Monoclinic Cs2KRbTe6 from first principles

Cs2KRbTe6 was derived from CsRbTe3 (Cmc21; itself a constructed crystal) by replacing 50% of the Rb by K in an ordered pattern.

HSE06: hybrid DFT (VASP), gave the structure
r2SCAN: meta-GGA DFT (VASP), relaxed for itself
PET-OMAD-S: machine-learned potential, relaxed for itself

Computing times, on virtual CPUs of a shared AMD EPYC server
Method | k-points | One run
HSE06 (VASP) | 2×2×2 | not given
r2SCAN (VASP) | 4×4×3 | not given
MGGAC (VASP) | 4×4×3 | not given
MS2 (GPAW) | 4×4×3 | 12 min on 8 CPUs
TPSSh (VASP) | 2×2×2 | not given
PET-OMAD-S | n/a | under 1 s on 1 CPU
One run is the wall time to compute the 10-atom cell from scratch, at fixed geometry with those k-points, plus any analysis of its bands, orbitals and charges, which differs between methods. Semilocal runs correct the energies, forces and stresses of HSE06 (VASP) for a coarse k-mesh, and a single run's time leaves them out.

Spin-orbit coupling is left out of the properties listed below, though the crystal holds Te. The HSE06 k-mesh is coarse, which can put its gap about 0.05 eV off.

{"space_group": "Cm (No. 8)", "abc_angstrom": [11.789, 8.72, 8.588], "angles": [90, 90.05, 90], "sites": [["K", "2a", 0.5974, 0, 0.7175], ["Rb", "2a", 0.4037, 0, 0.2193], ["Te", "2a", 0.7119, 0, 0.1559], ["Te", "2a", 0.2898, 0, 0.6538], ["Te", "4b", 0.1672, 0.2594, 0.357], ["Te", "4b", 0.331, 0.2436, 0.8527], ["Cs", "2a", 0.9225, 0, 0.5053], ["Cs", "2a", 0.0782, 0, 0.0055]]}

Property | Method and value
Band gap (eV) | HSE06 gives 1.31, r2SCAN gives 0.85
Formation energy (eV/atom) | HSE06 gives −0.828, r2SCAN gives −0.891, PET-OMAD-S gives −0.721
Volume per atom (Å³) | HSE06 gives 44.14, r2SCAN gives 43.71, PET-OMAD-S gives 40.35
Bulk modulus (GPa) | PET-OMAD-S gives 16
Harmonic-mean electron mass (m_e) | HSE06 gives 0.412, r2SCAN gives 0.476

In HSE06 the conduction edge is mainly Te p. Local-orbital vdW-DF-cx in the program SIESTA disagrees on the harmonic-mean electron mass, giving 0.643 m_e.

At 0 K, PET-OMAD-S finds no imaginary vibration in a supercell of 80 atoms.